Relaxed structures from a DFT study of Cl substituting for W at the (114)[1-10] symmetric tilt grain boundary in C11b WSi2

They can include metastable forms and reference structures, such as a clean host or a free molecule. Learned potentials proposed many of the starting structures, and made any amorphous part.

A slab (ClSi96W47), relaxed in r2SCAN with the first 24 atoms held:
144
Lattice="6.8128 -5.9878 0 6.8128 5.9878 0 0 0 37.21" pbc="T T F"
Si 1.984 0.124 16.901
Si 6.526 0.124 16.901
Si 11.068 0.124 16.901
Si 6.538 -2.527 17.208
Si 4.267 3.461 17.208
Si 8.809 3.461 17.208
W 6.48 -5.102 17.763
W 4.209 0.886 17.763
W 8.751 0.886 17.763
Si 4.564 -1.54 18.155
Si 9.106 -1.54 18.155
Si 6.835 4.448 18.155
Si 7.688 -3.392 19.041
Si 5.416 2.596 19.041
Si 9.958 2.596 19.041
W 2.389 -0.975 19.374
W 6.931 -0.975 19.374
W 11.473 -0.975 19.374
Si 2.749 1.519 19.88
Si 7.291 1.519 19.88
Si 11.833 1.519 19.88
Si 4.812 -1.76 20.519
Si 9.355 -1.76 20.519
Si 7.083 4.228 20.519
Si 6.554 -5.511 6.496
Si 4.283 0.477 6.496
Si 8.825 0.477 6.496
W 2.011 0.801 7.521
W 6.553 0.801 7.521
W 11.095 0.801 7.521
Si 1.989 -1.67 7.926
Si 6.531 -1.67 7.926
Si 11.073 -1.67 7.926
Si 6.547 -4.018 8.268
Si 4.276 1.97 8.268
Si 8.818 1.97 8.268
W 4.269 -0.77 8.922
W 8.811 -0.77 8.922
W 6.54 5.218 8.922
Si 4.272 -3.314 9.293
Si 8.814 -3.314 9.293
Si 6.543 2.674 9.293
Si 1.999 0.068 9.886
Si 6.541 0.068 9.886
Si 11.083 0.068 9.886
W 6.542 -2.485 10.413
W 4.271 3.503 10.414
W 8.813 3.503 10.413
Si 6.541 -5.044 10.832
Si 4.27 0.944 10.832
Si 8.812 0.944 10.832
Si 4.27 -1.641 11.351
Si 8.812 -1.641 11.351
Si 6.541 4.347 11.351
W 8.813 -4.191 11.863
W 6.542 1.796 11.863
W 11.084 1.796 11.863
Si 1.999 -0.769 12.36
Si 6.541 -0.769 12.36
Si 11.083 -0.769 12.36
Si 6.542 -3.347 12.845
Si 4.271 2.641 12.845
Si 8.813 2.641 12.845
W 4.27 0.079 13.333
W 8.812 0.079 13.333
W 13.354 0.079 13.333
Si 4.269 -2.494 13.857
Si 8.811 -2.494 13.857
Si 6.54 3.493 13.857
Si 2.001 0.923 14.329
Si 6.542 0.923 14.329
Si 11.084 0.923 14.329
W 1.998 -1.629 14.84
W 6.54 -1.629 14.84
W 11.082 -1.629 14.84
Si 6.549 -4.224 15.322
Si 4.278 1.764 15.323
Si 8.82 1.764 15.322
Si 4.258 -0.766 15.773
Si 8.8 -0.766 15.773
Si 6.529 5.222 15.773
W 4.295 -3.345 16.297
W 8.837 -3.345 16.298
W 6.566 2.643 16.297
W 7.212 -5.221 20.917
W 4.941 0.768 20.921
W 9.481 0.768 20.919
Si 7.102 -2.66 21.408
Si 4.835 3.328 21.408
Si 9.377 3.326 21.408
Si 2.627 -0.081 21.879
Si 7.163 -0.077 21.883
Si 11.707 -0.076 21.883
W 4.871 -3.505 22.366
W 9.415 -3.506 22.362
W 7.142 2.484 22.37
Si 4.887 -0.917 22.931
Si 9.43 -0.914 22.918
Si 7.159 5.072 22.92
Si 7.143 -4.357 23.36
Si 4.878 1.633 23.369
Si 9.421 1.631 23.365
W 2.624 -1.79 23.855
W 7.159 -1.787 23.854
W 4.888 4.198 23.855
Si 2.602 0.767 24.359
Si 7.16 0.77 24.376
Si 11.695 0.78 24.385
Si 9.429 -2.638 24.835
Si 4.883 -2.624 24.888
Si 7.159 3.35 24.856
W 0.342 -0.074 25.333
W 9.428 -0.068 25.345
W 4.885 -0.062 25.372
Si 7.143 -3.501 25.85
Si 4.89 2.49 25.865
Si 9.441 2.475 25.853
Si 2.602 -0.905 26.368
Si 7.147 -0.911 26.38
Si 11.712 -0.903 26.378
W 7.171 1.642 26.811
W 11.703 1.63 26.808
W 2.609 1.659 26.766
Si 9.425 -1.802 27.287
Si 7.16 4.205 27.34
Si 4.869 -1.775 27.413
Si 7.168 -5.173 27.924
Si 4.846 0.85 27.935
Si 9.466 0.787 27.939
W 7.16 -2.616 28.27
W 9.438 3.346 28.269
W 4.865 3.364 28.292
Si 2.587 -0.024 28.839
Si 7.272 -0.024 28.865
Si 11.73 0.271 29.09
Si 9.4 -3.641 29.228
Si 4.899 -3.351 29.307
Si 6.885 2.335 29.322
W 9.542 -1.144 29.656
W 7.2 4.91 29.696
Si 7.307 -1.607 30.627
Si 8.68 3.162 30.609
Si 11.788 -1.426 30.693
Cl 9.281 2.238 32.347

A slab (ClSi96W47), relaxed in r2SCAN with the first 24 atoms held:
144
Lattice="6.8128 -5.9878 0 6.8128 5.9878 0 0 0 37.21" pbc="T T F"
Si 1.984 0.124 16.901
Si 6.526 0.124 16.901
Si 11.068 0.124 16.901
Si 6.538 -2.527 17.208
Si 4.267 3.461 17.208
Si 8.809 3.461 17.208
W 6.48 -5.102 17.763
W 4.209 0.886 17.763
W 8.751 0.886 17.763
Si 4.564 -1.54 18.155
Si 9.106 -1.54 18.155
Si 6.835 4.448 18.155
Si 7.688 -3.392 19.041
Si 5.416 2.596 19.041
Si 9.958 2.596 19.041
W 2.389 -0.975 19.374
W 6.931 -0.975 19.374
W 11.473 -0.975 19.374
Si 2.749 1.519 19.88
Si 7.291 1.519 19.88
Si 11.833 1.519 19.88
Si 4.812 -1.76 20.519
Si 9.355 -1.76 20.519
Si 7.083 4.228 20.519
Cl 4.278 -3.291 5.813
Si 6.596 -5.597 6.531
Si 4.281 0.444 6.498
Si 8.781 0.393 6.531
W 2.037 0.779 7.532
W 6.526 0.781 7.531
W 11.093 0.865 7.451
Si 6.613 -1.693 7.927
Si 11.074 -1.651 7.9
Si 8.718 4.294 7.921
Si 4.276 2.026 8.203
Si 6.578 -4.053 8.284
Si 8.787 1.935 8.284
W 4.269 -0.772 8.912
W 8.833 -0.769 8.934
W 6.517 5.22 8.934
Si 4.272 -3.32 9.314
Si 8.828 -3.318 9.294
Si 6.53 2.67 9.293
Si 2.003 0.056 9.891
Si 6.538 0.058 9.891
Si 11.083 0.079 9.869
W 6.545 -2.484 10.419
W 4.271 3.499 10.413
W 8.811 3.504 10.418
Si 6.544 -5.04 10.832
Si 4.271 0.947 10.823
Si 8.81 0.947 10.831
Si 4.271 -1.635 11.349
Si 8.818 -1.64 11.354
Si 6.536 4.348 11.354
W 8.812 -4.195 11.865
W 6.544 1.794 11.865
W 11.084 1.798 11.855
Si 1.998 -0.77 12.361
Si 6.543 -0.769 12.361
Si 11.084 -0.765 12.353
Si 6.542 -3.348 12.846
Si 4.271 2.642 12.839
Si 8.813 2.64 12.845
W 4.27 0.08 13.332
W 8.814 0.079 13.334
W 13.352 0.079 13.334
Si 4.269 -2.493 13.856
Si 8.813 -2.496 13.859
Si 6.539 3.492 13.858
Si 2 0.922 14.329
Si 6.543 0.923 14.329
Si 11.085 0.921 14.33
W 1.999 -1.63 14.84
W 6.54 -1.63 14.84
W 11.082 -1.629 14.84
Si 6.549 -4.224 15.324
Si 4.278 1.764 15.322
Si 8.82 1.763 15.323
Si 4.258 -0.765 15.772
Si 8.8 -0.766 15.773
Si 6.529 5.222 15.772
W 4.296 -3.345 16.296
W 8.837 -3.345 16.299
W 6.567 2.643 16.298
W 7.214 -5.219 20.921
W 4.94 0.768 20.923
W 9.48 0.768 20.92
Si 7.103 -2.66 21.409
Si 4.834 3.327 21.406
Si 9.377 3.327 21.409
Si 2.628 -0.079 21.88
Si 7.163 -0.079 21.881
Si 11.707 -0.076 21.881
W 4.872 -3.505 22.365
W 9.415 -3.504 22.368
W 7.141 2.484 22.368
Si 4.888 -0.917 22.932
Si 9.43 -0.914 22.919
Si 7.16 5.074 22.919
Si 7.145 -4.355 23.364
Si 4.876 1.63 23.368
Si 9.422 1.633 23.364
W 2.622 -1.788 23.857
W 7.159 -1.787 23.858
W 4.891 4.198 23.855
Si 2.604 0.77 24.369
Si 7.162 0.77 24.369
Si 11.695 0.778 24.379
Si 9.426 -2.638 24.844
Si 7.16 3.35 24.843
Si 4.887 -2.628 24.88
W 0.35 -0.07 25.341
W 9.422 -0.07 25.341
W 4.886 -0.063 25.375
Si 7.146 -3.499 25.862
Si 4.886 2.489 25.866
Si 9.439 2.488 25.861
Si 2.62 -0.914 26.388
Si 7.152 -0.914 26.388
Si 11.699 -0.904 26.368
W 2.607 1.65 26.793
W 7.165 1.649 26.794
W 11.701 1.627 26.784
Si 9.431 -1.79 27.305
Si 7.157 4.197 27.304
Si 4.887 -1.79 27.399
Si 7.141 -5.184 27.929
Si 9.447 0.805 27.932
Si 4.886 0.861 27.931
W 7.155 -2.623 28.297
W 4.887 3.383 28.277
W 9.431 3.363 28.293
Si 2.561 0.048 28.889
Si 7.215 0.046 28.89
Si 11.702 0.19 28.977
Si 9.525 -3.56 29.256
Si 4.886 -3.364 29.282
Si 7.067 2.426 29.255
W 9.463 -1.092 29.665
W 7.128 4.893 29.666
Si 2.584 -1.508 30.64
Si 7.198 -1.512 30.644
Si 11.702 -1.328 30.733

A slab (ClSi96W47), relaxed in r2SCAN with the first 24 atoms held:
144
Lattice="6.8128 -5.9878 0 6.8128 5.9878 0 0 0 37.21" pbc="T T F"
Si 1.984 0.124 16.901
Si 6.526 0.124 16.901
Si 11.068 0.124 16.901
Si 6.538 -2.527 17.208
Si 4.267 3.461 17.208
Si 8.809 3.461 17.208
W 6.48 -5.102 17.763
W 4.209 0.886 17.763
W 8.751 0.886 17.763
Si 4.564 -1.54 18.155
Si 9.106 -1.54 18.155
Si 6.835 4.448 18.155
Si 7.688 -3.392 19.041
Si 5.416 2.596 19.041
Si 9.958 2.596 19.041
W 2.389 -0.975 19.374
W 6.931 -0.975 19.374
W 11.473 -0.975 19.374
Si 2.749 1.519 19.88
Si 7.291 1.519 19.88
Si 11.833 1.519 19.88
Si 4.812 -1.76 20.519
Si 9.355 -1.76 20.519
Si 7.083 4.228 20.519
Si 6.554 -5.511 6.496
Si 4.283 0.477 6.496
Si 8.825 0.477 6.496
W 2.011 0.801 7.521
W 6.553 0.801 7.521
W 11.095 0.801 7.521
Si 1.989 -1.67 7.926
Si 6.531 -1.67 7.926
Si 11.073 -1.67 7.926
Si 6.547 -4.018 8.268
Si 4.276 1.97 8.268
Si 8.818 1.97 8.268
W 4.269 -0.77 8.922
W 8.811 -0.77 8.922
W 6.54 5.218 8.922
Si 4.272 -3.314 9.293
Si 8.814 -3.314 9.293
Si 6.543 2.674 9.293
Si 1.999 0.069 9.886
Si 6.541 0.069 9.886
Si 11.083 0.069 9.886
W 6.542 -2.485 10.414
W 4.271 3.503 10.414
W 8.813 3.503 10.414
Si 6.541 -5.044 10.832
Si 4.27 0.944 10.832
Si 8.812 0.944 10.832
Si 4.27 -1.641 11.351
Si 8.812 -1.641 11.351
Si 6.541 4.347 11.351
W 8.813 -4.191 11.864
W 6.542 1.796 11.863
W 11.084 1.796 11.863
Si 2 -0.769 12.36
Si 6.541 -0.769 12.36
Si 11.083 -0.769 12.36
Si 6.542 -3.347 12.845
Si 4.271 2.641 12.845
Si 8.813 2.641 12.845
W 4.27 0.079 13.333
W 8.812 0.079 13.333
W 13.354 0.079 13.333
Si 4.269 -2.494 13.857
Si 8.811 -2.494 13.857
Si 6.54 3.494 13.857
Si 2.001 0.923 14.329
Si 6.542 0.923 14.329
Si 11.084 0.923 14.329
W 1.998 -1.629 14.84
W 6.54 -1.629 14.84
W 11.082 -1.629 14.84
Si 6.549 -4.224 15.323
Si 4.278 1.764 15.322
Si 8.82 1.764 15.323
Si 4.258 -0.766 15.773
Si 8.8 -0.766 15.773
Si 6.529 5.222 15.773
W 4.295 -3.345 16.298
W 8.837 -3.345 16.298
W 6.566 2.643 16.297
W 7.212 -5.219 20.919
W 4.938 0.766 20.918
W 9.48 0.767 20.919
Si 7.102 -2.659 21.412
Si 4.832 3.326 21.405
Si 9.377 3.326 21.407
Si 2.625 -0.077 21.88
Si 7.163 -0.078 21.885
Si 11.706 -0.076 21.881
W 4.87 -3.504 22.37
W 9.411 -3.502 22.37
W 7.143 2.482 22.363
Si 4.886 -0.918 22.926
Si 9.426 -0.917 22.923
Si 7.16 5.074 22.916
Si 7.144 -4.354 23.365
Si 4.877 1.631 23.364
Si 9.418 1.629 23.363
W 4.893 4.201 23.849
W 2.618 -1.789 23.852
W 7.157 -1.786 23.867
Si 2.606 0.771 24.366
Si 7.155 0.763 24.378
Si 11.694 0.779 24.381
Si 7.159 3.334 24.839
Si 4.891 -2.624 24.896
Si 9.419 -2.636 24.86
W 0.348 -0.064 25.344
W 4.878 -0.066 25.346
W 9.429 -0.075 25.348
Si 9.443 2.486 25.849
Si 7.135 -3.508 25.862
Si 4.887 2.486 25.853
Si 11.684 -0.925 26.348
Si 2.631 -0.93 26.363
Si 7.165 -0.885 26.446
W 2.606 1.641 26.795
W 11.687 1.613 26.813
W 7.16 1.685 26.78
Si 7.182 4.202 27.277
Si 9.409 -1.79 27.365
Si 4.922 -1.667 27.457
Si 7.172 -5.206 27.917
Si 4.898 0.818 27.889
Si 9.368 0.771 27.915
W 7.146 -2.718 28.303
W 9.409 3.338 28.255
W 4.937 3.369 28.255
Si 11.725 -0.019 28.799
Si 2.623 0 28.858
Si 4.846 -3.268 29.205
Si 2.929 2.361 29.327
Si 7.147 2.41 29.257
W 9.493 -1.045 29.745
W 7.126 4.872 29.663
Si 7.571 0.363 30.28
Si 2.55 -1.547 30.607
Si 7.98 -2.722 30.664
Si 11.724 -1.276 30.767
Cl 5.973 -0.028 31.576
